Relaxed structures: F-43m ZnSe(111)A on P-3m1 SrZn2P2(0001)

4 cells of ZnSe(111)A on 4 of SrZn2P2(0001), with [01-1] along [11-20]; the film is strained by +1.9% and +1.9% in the plane and −1.1% along its normal. The learned potential PET-MAD placed the film on the substrate, for up to three pairs of terminations. DFT then relaxed up to 6 Å on each side of the interface, with the rest of the substrate held and the rest of the film rigid, and the same atoms of each slab alone.

The strained slab of F-43m ZnSe(111)A alone (28 Se and 28 Zn atoms), relaxed in r2SCAN+rVV10:
56
Lattice="8.1361 0 0 -4.0681 7.0461 0 0 0 33.6" pbc="T T F"
Zn 2.039 1.323 6.521
Zn 0.155 4.599 6.516
Zn 3.939 4.606 6.519
Se -0.134 2.252 6.579
Se 4.214 2.256 6.581
Se -2.022 5.857 6.62
Se 2.044 6.02 6.581
Zn 0.002 2.329 9.029
Zn 4.089 2.329 9.032
Zn 2.047 5.866 9.03
Zn -2.021 5.857 9.11
Se 2.044 3.507 9.841
Se -2.023 3.504 9.851
Se -4.06 7.032 9.851
Se 0.014 7.032 9.851
Zn -2.022 3.507 12.292
Zn 2.046 3.507 12.292
Zn -4.056 7.03 12.292
Zn 0.012 7.03 12.292
Se 2.046 1.159 13.068
Se 6.114 1.159 13.068
Se 0.012 4.682 13.068
Se 4.08 4.682 13.068
Zn 2.046 1.159 15.517
Zn 6.114 1.159 15.517
Zn 0.012 4.682 15.517
Zn 4.08 4.682 15.517
Se 0.012 2.333 16.293
Se 4.08 2.333 16.293
Se -2.022 5.856 16.293
Se 2.046 5.856 16.293
Zn 0.012 2.333 18.741
Zn 4.08 2.333 18.741
Zn -2.022 5.856 18.741
Zn 2.046 5.856 18.741
Se -2.022 3.507 19.517
Se 2.046 3.507 19.517
Se -4.056 7.03 19.517
Se 0.012 7.03 19.517
Zn -2.022 3.507 21.965
Zn 2.046 3.507 21.965
Zn -4.056 7.03 21.965
Zn 0.012 7.03 21.965
Se 0.013 4.683 22.425
Se 2.048 1.161 22.824
Se 6.117 1.158 22.82
Se 4.079 4.68 22.822
Zn 0.057 4.671 24.711
Zn 2.185 1.236 25.339
Zn 5.989 1.236 25.327
Zn 4.088 4.544 25.339
Se 0.017 2.456 26.021
Se -1.918 5.804 26.005
Se 1.94 5.801 26.022
Se 4.089 2.34 26.304
Zn -0.024 4.678 27.084

The interface (32 P, 28 Se, 16 Sr and 60 Zn atoms), relaxed in r2SCAN+rVV10:
136
Lattice="8.1361 0 0 -4.0681 7.0461 0 0 0 64" pbc="T T F"
Zn 2.032 1.176 7.479
Zn 6.1 1.176 7.479
Zn -0.002 4.699 7.479
Zn 4.066 4.699 7.479
P -0.003 2.349 7.827
P 4.065 2.349 7.827
P -2.037 5.872 7.827
P 2.031 5.872 7.827
Sr 4.066 0.001 9.893
Sr 8.134 0.001 9.893
Sr 2.032 3.524 9.893
Sr 6.1 3.524 9.893
P 2.033 1.174 11.828
P 6.101 1.174 11.828
P -0.001 4.697 11.828
P 4.067 4.697 11.828
Zn 0 2.349 12.492
Zn 4.068 2.349 12.492
Zn -2.034 5.872 12.492
Zn 2.034 5.872 12.492
Zn 2.034 1.174 14.335
Zn 6.102 1.174 14.335
Zn 0 4.697 14.335
Zn 4.068 4.697 14.335
P 0 2.349 15.002
P 4.068 2.349 15.002
P -2.034 5.872 15.002
P 2.034 5.872 15.002
Sr 0 0 16.953
Sr 4.068 0 16.953
Sr -2.034 3.523 16.953
Sr 2.034 3.523 16.953
P 2.034 1.174 18.904
P 6.102 1.174 18.904
P 0 4.697 18.904
P 4.068 4.697 18.904
Zn 0 2.349 19.571
Zn 4.068 2.349 19.571
Zn -2.034 5.872 19.571
Zn 2.034 5.872 19.571
Zn 2.034 1.174 21.414
Zn 6.102 1.174 21.414
Zn 0 4.697 21.414
Zn 4.068 4.697 21.414
P 0 2.349 22.081
P 4.068 2.349 22.081
P -2.034 5.872 22.081
P 2.034 5.872 22.081
Sr 0 0 24.032
Sr 4.068 0 24.032
Sr -2.034 3.523 24.032
Sr 2.034 3.523 24.032
P 2.034 1.174 25.983
P 6.102 1.174 25.983
P 0 4.697 25.983
P 4.068 4.697 25.983
Zn 0 2.349 26.65
Zn 4.068 2.349 26.65
Zn -2.034 5.872 26.65
Zn 2.034 5.872 26.65
Zn 2.034 1.174 28.493
Zn 6.102 1.174 28.493
Zn 0 4.697 28.493
Zn 4.068 4.697 28.493
P 2.035 5.862 29.119
P -0.013 2.355 29.167
P 4.074 2.354 29.162
P -2.037 5.868 29.18
Sr 0.094 7.024 31.049
Sr 3.986 7.028 31.043
Sr 6.098 3.52 31.117
Sr 2.029 3.564 31.056
P 2.03 1.082 32.586
Zn -0.058 2.39 33.441
Zn 4.096 2.388 33.387
Zn -2.042 5.939 33.405
P 4.101 4.76 33.539
Zn 2.036 5.868 33.542
P 6.094 1.154 33.588
P -0.027 4.763 33.552
Se 2.032 2.017 34.725
Zn 6.109 1.205 36.023
Zn 0.001 4.685 36.021
Zn 4.068 4.695 36.01
Zn 2.043 1.055 36.908
Se -2.037 3.531 36.915
Se 2.039 3.653 37.14
Se 0.099 6.987 37.058
Se 3.982 6.99 37.052
Zn -2.026 3.515 39.409
Zn 0.03 7.02 39.507
Zn 4.056 7.02 39.503
Zn 2.043 3.532 39.566
Se 0.007 2.34 40.268
Se 4.075 2.34 40.268
Se -2.027 5.862 40.268
Se 2.041 5.862 40.268
Zn 0.007 2.34 42.717
Zn 4.075 2.34 42.717
Zn -2.027 5.863 42.717
Zn 2.041 5.863 42.717
Se 2.041 1.165 43.493
Se 6.109 1.165 43.493
Se 0.007 4.688 43.493
Se 4.075 4.688 43.493
Zn 2.041 1.165 45.941
Zn 6.109 1.165 45.941
Zn 0.007 4.688 45.941
Zn 4.075 4.688 45.941
Se -2.027 3.514 46.717
Se 2.041 3.514 46.717
Se -4.061 7.037 46.717
Se 0.007 7.037 46.717
Zn -2.027 3.514 49.165
Zn 2.041 3.514 49.165
Zn -4.061 7.037 49.165
Zn 0.007 7.037 49.165
Se 0.007 2.34 49.942
Se 4.075 2.34 49.942
Se -2.027 5.862 49.942
Se 2.041 5.862 49.942
Zn -0.007 2.335 52.395
Zn 4.097 2.332 52.395
Zn -2.026 5.866 52.38
Zn 2.042 5.886 52.395
Se 6.114 1.168 53.144
Se 2.043 1.185 53.173
Se 0.023 4.684 53.174
Se 4.062 4.682 53.174
Zn 2.049 0.652 55.549
Zn 4.53 4.951 55.549
Zn 6.117 1.175 55.602
Zn -0.431 4.95 55.552
Se 4.117 0.013 56.537
Se 8.118 0.014 56.537
Se 6.118 3.486 56.543

The strained slab of F-43m ZnSe(111)A alone (28 Se and 28 Zn atoms), relaxed in r2SCAN+rVV10:
56
Lattice="8.1361 0 0 -4.0681 7.0461 0 0 0 35.84" pbc="T T F"
Se 0.621 2.692 6.751
Zn 1.814 1.512 8.43
Zn 0.227 4.318 8.44
Zn 5.968 1.042 9.196
Se -0.174 6.904 9.259
Zn 4.156 4.687 9.464
Se 0.016 0.021 9.553
Se -1.956 3.44 9.565
Se 2.146 3.544 9.814
Zn -0.03 6.967 11.828
Zn 6.109 3.47 12.032
Zn 4.079 6.989 12.028
Zn 2.044 3.468 12.185
Se 0.003 2.292 12.799
Se 4.071 2.292 12.799
Se -2.031 5.815 12.799
Se 2.037 5.815 12.799
Zn 0.003 2.292 15.247
Zn 4.071 2.292 15.247
Zn -2.031 5.815 15.247
Zn 2.037 5.815 15.247
Se 2.037 1.117 16.023
Se 6.105 1.117 16.023
Se 0.003 4.64 16.023
Se 4.071 4.64 16.023
Zn 2.037 1.117 18.471
Zn 6.105 1.117 18.471
Zn 0.003 4.641 18.471
Zn 4.071 4.641 18.471
Se 2.037 3.466 19.247
Se 6.105 3.466 19.247
Se 0.003 6.989 19.247
Se 4.071 6.989 19.247
Zn 2.037 3.466 21.696
Zn 6.105 3.466 21.696
Zn 0.003 6.989 21.696
Zn 4.071 6.989 21.696
Se 0.003 2.292 22.472
Se 4.071 2.292 22.472
Se -2.031 5.815 22.472
Se 2.037 5.815 22.472
Zn -0.012 2.287 24.925
Zn 4.092 2.284 24.925
Zn -2.03 5.819 24.91
Zn 2.038 5.838 24.926
Se 2.039 1.137 25.703
Se 6.109 1.12 25.674
Se 0.019 4.636 25.705
Se 4.058 4.635 25.704
Zn 2.044 0.604 28.079
Zn 6.112 1.127 28.132
Zn -0.435 4.902 28.082
Zn 4.525 4.903 28.079
Se 6.113 3.439 29.073
Se 0.045 7.011 29.067
Se 4.045 7.012 29.067
